Relaxed crystal structures

HfPO3N (P41), relaxed in r2SCAN:
{"group": "P4_1", "cell": {"a": 4.664, "c": 10.719}, "sites": [["Hf", "4a", 0.7548, 0.768, 0.625], ["P", "4a", 0.7471, 0.7234, 0.131], ["N", "4a", 0.9006, 0.4701, 0.2017], ["O", "4a", 0.6034, 0.9787, 0.2035], ["O", "4a", 0.9817, 0.8863, 0.05], ["O", "4a", 0.4801, 0.5997, 0.0571]]}

AlHfO3F (Pc), relaxed in r2SCAN:
{"group": "Pc", "cell": {"a": 4.648, "b": 5.428, "c": 5.189, "beta": 83.87}, "sites": [["Hf", "2a", 0, 0.1679, 0.25], ["Al", "2a", 0.4535, 0.6627, 0.1966], ["O", "2a", 0.2216, 0.8824, 0.3822], ["O", "2a", 0.7472, 0.8759, 0.0903], ["O", "2a", 0.2867, 0.4029, 0.4001], ["F", "2a", 0.7257, 0.4065, 0.0625]]}

HfSiO4 (Cmcm), relaxed in r2SCAN:
{"group": "Cmcm", "cell": {"a": 5.441, "b": 8.066, "c": 6.659}, "sites": [["Hf", "4a", 0, 0, 0], ["Si", "4c", 0, 0.3542, 0.25], ["O", "8f", 0, 0.2451, 0.0497], ["O", "8g", 0.252, 0.4712, 0.25]]}

HfSiO4 (P21/c), relaxed in r2SCAN:
{"group": "P2_1/n", "cell": {"a": 6.183, "b": 6.576, "c": 6.293, "beta": 105.71}, "sites": [["Hf", "4e", 0.2718, 0.1368, 0.0717], ["Si", "4e", 0.2938, 0.1559, 0.6086], ["O", "4e", 0.2606, 0.9923, 0.4095], ["O", "4e", 0.4012, 0.3565, 0.53], ["O", "4e", 0.4743, 0.0983, 0.8418], ["O", "4e", 0.0981, 0.2157, 0.7276]]}
